Relaxed surfaces of Ba4Fe4O11 (P1)

Miller indices refer to the conventional cell with roughly a = 5.8 Å, b = 5.8 Å, c = 28.4 Å, alpha = 90.2°, beta = 90.0°, gamma = 119.8°. A slab's termination, or an adsorbate's site, needn't be the most stable one. Unless it was free, the lattice is the bulk crystal's, which may come from another functional.

A (001) slab (12 Ba, 12 Fe and 33 O atoms), relaxed in r2SCAN with the first 38 atoms held:
57
Lattice="5.681 0 0 -2.874 4.9514 0 0 0 42.4878" pbc="T T F"
Ba 0.009 3.225 12.475
O 4.233 0.693 12.607
O 2.815 3.204 12.57
O 1.438 0.702 12.724
Fe 2.887 1.603 13.638
O 4.163 2.305 14.913
Ba 2.83 4.84 14.9
O 1.352 2.437 15.091
O 0.025 4.703 15.135
Fe -0.116 3.099 15.893
Ba 2.795 1.46 17.259
O 0.034 1.76 17.261
O -1.186 3.863 17.31
Fe -0.117 3.047 18.639
O 1.334 2.381 19.44
O 0.015 4.653 19.537
O 4.195 2.198 19.629
Ba 2.865 4.758 19.595
Fe 2.946 1.373 20.882
O 1.43 0.625 21.893
O 2.835 3.025 21.863
Ba 0.048 3.089 21.924
O 4.327 0.631 22.008
Fe 2.879 4.576 22.852
O -1.565 4.099 24.333
O 1.631 4.07 24.336
Ba 2.886 1.372 24.353
Fe 2.852 4.621 25.65
O 4.428 0.629 26.438
O 1.378 0.639 26.491
Ba -0.008 3.124 26.63
O 2.854 3.021 26.692
Fe 2.747 1.474 27.858
O -0.015 4.748 28.81
O 4.308 2.198 28.94
O 1.325 2.246 28.98
Ba 2.779 4.724 29.036
Fe -0.09 3.093 29.923
O 1.332 0.878 8.03
O 4.437 0.902 8.033
Ba 0.012 3.559 8.133
Fe 0.041 0.376 9.07
O 1.619 4.259 10.049
O -1.585 4.279 10.092
O 0.04 1.678 10.248
Ba 2.873 1.655 10.244
Fe 2.846 4.85 11.649
Ba 2.79 1.328 31.107
O -1.348 3.692 31.149
O 1.16 3.7 31.186
O -0.067 1.379 31.436
Fe -0.064 2.858 32.634
Ba 2.758 4.563 33.222
O -0.089 4.59 33.633
O 1.344 2.171 33.797
O 4.199 2.182 33.785
Fe 2.779 1.272 34.335

A (001) slab (24 Ba, 24 Fe and 66 O atoms, net moment 0.4 μB), relaxed in r2SCAN with the first 84 atoms held:
114
Lattice="5.725 0 0 -0.0213 9.8266 0 0 0 43.7655" pbc="T T F"
O 1.241 2.542 12.377
O 4.093 7.456 12.377
O 2.59 0.084 12.507
O 4.13 2.639 12.548
O 5.442 4.997 12.507
O 1.256 7.553 12.548
Ba 5.542 0.138 12.603
Ba 2.669 5.052 12.603
Fe 5.572 3.438 13.49
Fe 2.699 8.352 13.49
O 1.013 4.196 14.637
O 3.864 9.109 14.637
Ba 2.588 1.782 14.794
O 5.413 2.075 14.828
Ba 5.44 6.696 14.794
O 2.54 6.988 14.828
O 4.101 4.202 15.085
O 1.228 9.115 15.085
Fe 5.288 3.442 16.179
Fe 2.415 8.355 16.179
Ba 5.359 0.123 16.986
Ba 2.486 5.036 16.986
O 1.002 2.613 17.06
O 3.854 7.526 17.06
O 2.586 0.046 17.247
O 5.438 4.959 17.247
O 3.927 2.429 17.318
O 1.054 7.342 17.318
Fe 2.302 1.863 18.155
Fe 5.154 6.776 18.155
O 1.062 0.873 19.413
O 2.489 3.425 19.43
O 3.914 5.786 19.413
O 5.341 8.338 19.43
Ba 5.368 3.37 19.572
Ba 2.495 8.284 19.572
Fe 5.549 0.001 20.564
Fe 2.676 4.915 20.564
O 5.345 1.536 21.52
O 2.472 6.449 21.52
O 1.25 4.324 21.562
O 4.102 9.237 21.562
Ba 2.468 1.763 21.803
O 3.9 4.205 21.837
Ba 5.32 6.677 21.803
O 1.027 9.118 21.837
Fe 5.347 0.124 23.156
Fe 2.474 5.037 23.156
Ba 5.318 3.42 23.988
Ba 2.445 8.333 23.988
O 1.007 1.038 24.119
O 3.891 1.004 24.083
O 1.018 5.917 24.083
O 3.859 5.951 24.119
O 2.419 3.451 24.237
O 5.271 8.364 24.237
Fe 2.47 1.746 25.151
Fe 5.322 6.659 25.151
Ba 5.298 0.17 26.413
O 2.437 0.289 26.426
Ba 2.425 5.083 26.413
O 5.289 5.203 26.426
O 0.863 2.664 26.648
O 3.962 2.654 26.604
O 1.089 7.567 26.604
O 3.715 7.578 26.648
Fe 5.272 3.592 27.406
Fe 2.399 8.505 27.406
Ba 2.393 1.897 28.772
O 0.745 4.134 28.823
O 4.039 4.134 28.774
Ba 5.245 6.81 28.772
O 1.165 9.047 28.774
O 3.597 9.047 28.823
Fe 5.227 3.619 30.152
Fe 2.354 8.532 30.152
O 0.825 2.698 31.049
O 3.923 2.698 30.953
O 1.05 7.611 30.953
O 3.677 7.612 31.049
Ba 5.21 0.18 31.108
O 2.328 0.315 31.142
Ba 2.337 5.094 31.108
O 5.18 5.229 31.142
O 2.575 6.074 7.9
O 4.887 9.287 7.902
Ba 5.48 6.818 7.973
Fe 5.512 0.083 9.378
Fe 2.662 5.146 9.354
O 1.245 0.936 10.011
O 2.705 3.479 10.022
O 4.208 5.815 10.009
O 4.152 0.931 10.248
O 1.191 5.786 10.179
O 5.696 8.256 10.161
Ba 2.707 8.389 10.209
Ba 5.515 3.348 10.268
Fe 2.648 1.795 11.265
Fe 5.576 6.691 11.436
Fe 2.312 1.805 32.346
Fe 5.155 6.69 32.55
O 2.39 3.465 33.274
Ba 2.312 8.315 33.349
O 3.729 1.038 33.444
Ba 5.198 3.496 33.439
O 5.207 8.449 33.421
O 0.961 1.052 33.516
O 0.915 5.933 33.463
O 3.744 5.944 33.554
Fe 5.187 0.271 34.322
Fe 2.309 5.036 34.339
Ba 2.329 1.899 35.806
O 5.135 1.122 35.863
O 2.177 4.264 35.922
